Relaxed surfaces of CaGa2Rh3 (P6/mmm)

Miller indices refer to the conventional cell with roughly a = 5.6 Å, c = 3.8 Å. A slab's termination, or an adsorbate's site, needn't be the most stable one. Unless it was free, the lattice is the bulk crystal's, which may come from another functional.

A (11-21) slab (8 Ca, 16 Ga and 24 Rh atoms), relaxed in RPBE:
48
Lattice="6.8713 0 0 0.3399 13.7384 0 0 0 24.176" pbc="T T F"
Rh 6.706 0.167 7.801
Ga 6.978 4.689 8.493
Ga 2.391 6.903 8.514
Ga 0.286 11.545 8.529
Ga 2.525 13.717 8.501
Rh 0.98 2.295 8.811
Rh 4.743 5.749 8.798
Rh 1.344 9.135 8.814
Rh 4.902 12.808 8.835
Ca 4.554 2.372 8.906
Ca 4.713 9.263 8.965
Rh 2.34 4.664 9.656
Rh 2.541 11.465 9.719
Ca 6.796 0.084 10.933
Rh 3.241 0.231 10.874
Rh 6.735 3.663 10.866
Rh 3.378 7.083 10.876
Rh 6.911 10.502 10.876
Ga 2.112 2.5 11.029
Ca 6.964 6.946 10.957
Ga 4.488 4.825 11.068
Ga 2.28 9.351 11.088
Ga 4.679 11.684 11.054
Rh 4.426 2.502 12.08
Rh 4.622 9.353 12.096
Ga 4.369 0.171 13.122
Ga 6.768 2.504 13.088
Ga 4.56 7.03 13.108
Ga 6.936 9.355 13.147
Ca 2.084 4.909 13.218
Ca 2.253 11.771 13.243
Rh 2.137 1.353 13.3
Rh 5.67 4.772 13.3
Rh 2.314 8.192 13.31
Rh 5.807 11.624 13.302
Rh 6.507 0.39 14.457
Rh 6.708 7.191 14.52
Ca 4.335 2.592 15.211
Ca 4.494 9.483 15.27
Rh 4.487 12.785 15.341
Rh 0.833 2.72 15.362
Rh 4.305 6.106 15.378
Rh 1.198 9.56 15.365
Ga 1.892 0.31 15.647
Ga 6.657 4.952 15.662
Ga 2.07 7.166 15.683
Ga 6.863 11.876 15.675
Rh 2.343 11.689 16.375

A (11-21) slab with OH added as an adsorbate (8 Ca, 16 Ga, 1 H, 1 O and 24 Rh atoms), relaxed in RPBE with the first 35 atoms held:
50
Lattice="6.8713 0 0 0.3399 13.7384 0 0 0 24.176" pbc="T T F"
Rh 6.706 0.167 6.551
Ga 6.978 4.689 7.243
Ga 2.391 6.903 7.264
Ga 0.286 11.545 7.279
Ga 2.525 13.717 7.251
Rh 4.743 5.749 7.548
Rh 0.98 2.295 7.561
Rh 1.344 9.135 7.564
Rh 4.902 12.808 7.585
Ca 4.554 2.372 7.656
Ca 4.713 9.263 7.715
Rh 2.34 4.664 8.406
Rh 2.541 11.465 8.469
Rh 3.241 0.231 9.624
Rh 6.735 3.663 9.616
Rh 3.378 7.083 9.626
Rh 6.911 10.502 9.626
Ca 6.796 0.084 9.683
Ca 6.964 6.946 9.707
Ga 2.112 2.5 9.779
Ga 4.488 4.825 9.818
Ga 2.28 9.351 9.838
Ga 4.679 11.684 9.804
Rh 4.426 2.502 10.83
Rh 4.622 9.353 10.846
Ga 6.768 2.504 11.838
Ga 4.369 0.171 11.872
Ga 4.56 7.03 11.858
Ga 6.936 9.355 11.897
Rh 5.67 4.772 12.05
Ca 2.084 4.909 11.968
Ca 2.253 11.771 11.993
Rh 2.137 1.353 12.05
Rh 2.314 8.192 12.06
Rh 5.807 11.624 12.052
Rh 6.474 0.443 13.242
Rh 6.669 7.219 13.328
Ca 4.341 2.555 14.034
Ca 4.502 9.502 14.03
Rh 0.892 2.781 14.078
Rh 4.223 6.056 14.09
Rh 1.172 9.625 14.105
Rh 4.477 12.8 14.091
Ga 1.852 0.322 14.393
Ga 6.538 4.961 14.419
Ga 2.061 7.301 14.445
Ga 6.855 11.923 14.431
O 2.796 4.133 14.568
Rh 2.339 11.722 15.141
H 2.463 4.512 15.397

A (20-21) slab (8 Ca, 16 Ga and 24 Rh atoms), relaxed in RPBE:
48
Lattice="9.5965 0 0 -3.3611 10.85 0 0 0 23.321" pbc="T T F"
Ca 0.053 0.034 7.975
Ga 1.549 9.431 8.064
Ga 3.13 3.925 8.209
Rh 0.824 3.114 8.594
Rh 6.365 0.563 8.726
Ga 6.33 7.753 8.725
Rh 3.874 8.551 8.733
Rh -0.805 8.779 8.666
Ga 7.9 2.607 8.777
Rh 5.409 3.039 8.781
Rh 4.486 5.98 8.779
Ca 1.376 6.41 9.678
Ca 3.314 0.984 9.756
Ga 6.348 4.94 10.057
Ga 4.504 10.323 10.397
Rh -0.153 1.464 10.605
Rh -1.784 6.919 10.603
Rh -2.691 9.542 10.572
Rh 2.107 9.537 10.577
Rh -0.906 4.136 10.65
Rh 3.883 4.17 10.747
Ga 1.502 3.389 10.939
Ga -0.262 8.887 11.067
Ca 4.517 7.272 11.624
Ca 6.274 2.016 11.697
Ga 1.456 0.401 12.254
Ga -0.308 5.899 12.382
Rh 6.908 5.118 12.574
Rh 2.978 2.369 12.718
Rh 2.1 5.152 12.671
Rh 1.347 7.824 12.716
Rh 0.523 10.596 12.749
Rh 5.323 10.601 12.744
Ga 2.926 9.815 12.924
Ga 4.442 4.349 13.264
Ca -0.182 2.878 13.643
Ca -2.121 8.304 13.565
Rh 6.305 3.308 14.542
Rh 5.381 6.249 14.54
Ga 2.891 6.681 14.544
Rh 6.917 0.737 14.588
Ga 4.46 1.535 14.596
Rh 4.425 8.725 14.595
Rh 1.999 0.509 14.655
Rh 0.37 6.175 14.727
Ga 7.66 5.363 15.112
Ca 1.141 9.254 15.346
Ga 5.88 10.707 15.257

A (20-21) slab with OH added as an adsorbate (8 Ca, 16 Ga, 1 H, 1 O and 24 Rh atoms), relaxed in RPBE with the first 27 atoms held:
50
Lattice="9.5965 0 0 -3.3611 10.85 0 0 0 23.321" pbc="T T F"
Ca 0.053 0.034 6.725
Ga 1.549 9.431 6.814
Ga 3.13 3.925 6.959
Rh 0.824 3.114 7.344
Rh -0.805 8.779 7.416
Rh 6.365 0.563 7.476
Ga 7.9 2.607 7.527
Rh 5.409 3.039 7.531
Rh 4.486 5.98 7.529
Ga 6.33 7.753 7.475
Rh 3.874 8.551 7.483
Ca 1.376 6.41 8.428
Ca 3.314 0.984 8.506
Ga 6.348 4.94 8.807
Ga 4.504 10.323 9.147
Rh -2.691 9.542 9.322
Rh 2.107 9.537 9.327
Rh -0.153 1.464 9.355
Rh -0.906 4.136 9.4
Rh -1.784 6.919 9.353
Rh 3.883 4.17 9.497
Ga 1.502 3.389 9.689
Ga -0.262 8.887 9.817
Ca 6.274 2.016 10.447
Ca 4.517 7.272 10.374
Ga 1.456 0.401 11.004
Ga -0.308 5.899 11.132
Rh 6.905 5.125 11.322
Rh 2.1 5.136 11.43
Rh 2.882 2.389 11.543
Rh 1.344 7.819 11.482
Rh 0.555 10.622 11.466
Rh 5.33 10.567 11.488
Ga 2.932 9.799 11.664
Ga 4.444 4.346 11.992
Ca -0.172 2.884 12.395
Ca -1.953 8.346 12.567
Rh 6.85 0.753 13.302
Rh 6.263 3.307 13.301
Rh 5.402 6.247 13.292
Ga 2.915 6.682 13.287
Rh 4.453 8.727 13.334
Rh 2.02 0.43 13.408
Ga 4.395 1.556 13.36
Rh 0.415 6.064 13.462
Ga 7.68 5.3 13.847
Ga 5.787 10.842 13.97
Ca 1.214 9.283 14.179
O -0.99 9.293 14.591
H -1.557 9.27 15.376

A (20-21) slab with OH added as an adsorbate (8 Ca, 16 Ga, 1 H, 1 O and 24 Rh atoms), relaxed in RPBE with the first 27 atoms held:
50
Lattice="9.5965 0 0 -3.3611 10.85 0 0 0 23.321" pbc="T T F"
Ca 0.053 0.034 6.725
Ga 1.549 9.431 6.814
Ga 3.13 3.925 6.959
Rh 0.824 3.114 7.344
Rh -0.805 8.779 7.416
Rh 6.365 0.563 7.476
Ga 7.9 2.607 7.527
Rh 5.409 3.039 7.531
Rh 4.486 5.98 7.529
Ga 6.33 7.753 7.475
Rh 3.874 8.551 7.483
Ca 1.376 6.41 8.428
Ca 3.314 0.984 8.506
Ga 6.348 4.94 8.807
Ga 4.504 10.323 9.147
Rh -2.691 9.542 9.322
Rh 2.107 9.537 9.327
Rh -0.153 1.464 9.355
Rh -0.906 4.136 9.4
Rh -1.784 6.919 9.353
Rh 3.883 4.17 9.497
Ga 1.502 3.389 9.689
Ga -0.262 8.887 9.817
Ca 6.274 2.016 10.447
Ca 4.517 7.272 10.374
Ga 1.456 0.401 11.004
Ga -0.308 5.899 11.132
Rh 6.903 5.136 11.322
Rh 2.101 5.16 11.415
Rh 2.972 2.366 11.481
Rh 1.346 7.835 11.479
Rh 0.55 10.624 11.482
Rh 5.341 10.595 11.499
Ga 2.949 9.822 11.655
Ga 4.439 4.348 12.01
Ca -2.089 8.329 12.345
Ca -0.152 2.865 12.407
Rh 6.91 0.771 13.307
Rh 6.295 3.329 13.315
Rh 5.383 6.247 13.289
Ga 2.887 6.664 13.308
Rh 4.403 8.705 13.344
Rh 1.878 0.42 13.408
Ga 4.465 1.542 13.355
Rh 0.375 6.17 13.471
Ga 7.67 5.363 13.856
Ga 5.804 10.712 14.029
Ca 1.256 9.341 14.204
O 3.518 0.292 15.043
H 3.28 0.781 15.847
